Relaxed crystal structures

Ti3CN (P3m1), relaxed in r2SCAN:
{"group": "P3m1", "cell": {"a": 3.052, "c": 7.233}, "sites": [["Ti", "1a", 0, 0, 0], ["C", "1b", "1/3", "2/3", 0.1751], ["Ti", "1c", "2/3", "1/3", 0.325], ["Ti", "1b", "1/3", "2/3", 0.6789], ["N", "1c", "2/3", "1/3", 0.8247]]}

Ti3CN (P3112), relaxed in r2SCAN:
{"group": "P3_112", "cell": {"a": 5.24, "c": 14.722}, "sites": [["Ti", "6c", 0.0955, 0.8872, 0.0848], ["Ti", "6c", 0.4573, 0.5709, 0.0882], ["Ti", "6c", 0.774, 0.2045, 0.0883], ["N", "3a", 0.1125, 0.8875, "1/3"], ["N", "3b", 0.4439, 0.5561, "5/6"], ["C", "3b", 0.1112, 0.8888, "5/6"], ["C", "3b", 0.7763, 0.2237, "5/6"]]}

Ti3CO (P3112), relaxed in r2SCAN:
{"group": "P3_112", "cell": {"a": 5.248, "c": 14.574}, "sites": [["Ti", "6c", 0.0961, 0.8841, 0.0853], ["Ti", "6c", 0.4476, 0.5526, 0.0869], ["Ti", "6c", 0.7776, 0.2168, 0.0872], ["O", "3a", 0.1142, 0.8858, "1/3"], ["O", "3b", 0.4421, 0.5579, "5/6"], ["C", "3b", 0.1084, 0.8916, "5/6"], ["C", "3b", 0.776, 0.224, "5/6"]]}

Ti3CN (P3112), relaxed in r2SCAN:
{"group": "P3_112", "cell": {"a": 5.242, "c": 7.384}, "sites": [["Ti", "3b", 0.1236, 0.8764, "5/6"], ["Ti", "3b", 0.4426, 0.5574, "5/6"], ["Ti", "3b", 0.76, 0.24, "5/6"], ["C", "3a", 0.4466, 0.5534, "1/3"], ["N", "3a", 0.7812, 0.2188, "1/3"]]}
